Relaxed point defects in GeSb2Te4 (R3m)

Each is one defect in a periodic cell, named by the atoms that it adds and removes. Nearby atoms may have rearranged, and its site needn't be the most stable one. Unless it was free, the lattice is the bulk crystal's, which may come from another functional.

V in place of one Sb atom (Ge7Sb13Te28V, charge -3, atomic moments summing to 2.5 μB), loosely relaxed in HSE06:
49
Lattice="-10.6073 3.6745 0 -2.1215 11.0235 0 0 -4.8993 -13.9827" pbc="T T T"
Te -2.099 -3.66 -12.657
Te -8.458 0.004 -12.654
Te -6.352 3.711 -12.654
Te -4.223 0.029 -12.617
Te -10.568 3.698 -12.621
Te -2.101 3.715 -12.636
Te -8.456 7.378 -12.641
Te -10.617 1.161 -9.583
Te -2.135 1.204 -9.555
Te -8.459 4.849 -9.579
Te -10.55 8.49 -9.576
Te -6.387 1.222 -9.529
Te -4.238 4.87 -9.53
Te -6.396 8.564 -9.55
Sb -2.19 -1.192 -7.881
Sb -8.441 2.42 -7.871
Sb -2.17 6.198 -7.903
Sb -4.244 2.508 -7.787
Sb -10.621 6.103 -7.843
Sb -6.437 6.135 -7.831
Sb -8.577 9.761 -7.837
Te -6.359 3.675 -5.88
Te -8.482 7.325 -5.869
Te -4.235 7.339 -5.866
Te -10.612 11.024 -5.875
Te -4.154 0.022 -5.787
Te -2.103 3.556 -5.776
Te -10.711 3.734 -5.759
V -2.122 1.23 -4.054
Sb -6.305 1.183 -3.924
Sb -4.196 4.84 -3.884
Sb -8.526 4.856 -3.889
Sb -10.585 8.509 -3.901
Sb -6.288 8.561 -3.896
Sb -2.152 8.599 -3.907
Te -4.097 2.357 -2.321
Te -10.718 6.095 -2.321
Te -4.286 9.961 -2.321
Te -8.486 2.467 -2.186
Te -6.367 6.133 -2.173
Te -2.164 6.165 -2.189
Te -8.522 9.822 -2.193
Ge -10.606 3.674 -0.087
Ge -6.389 3.707 -0.082
Ge -2.114 3.695 -0.051
Ge -4.235 7.323 -0.071
Ge -8.457 7.374 -0.088
Ge -6.349 11.05 -0.114
Ge -10.592 11.046 -0.042
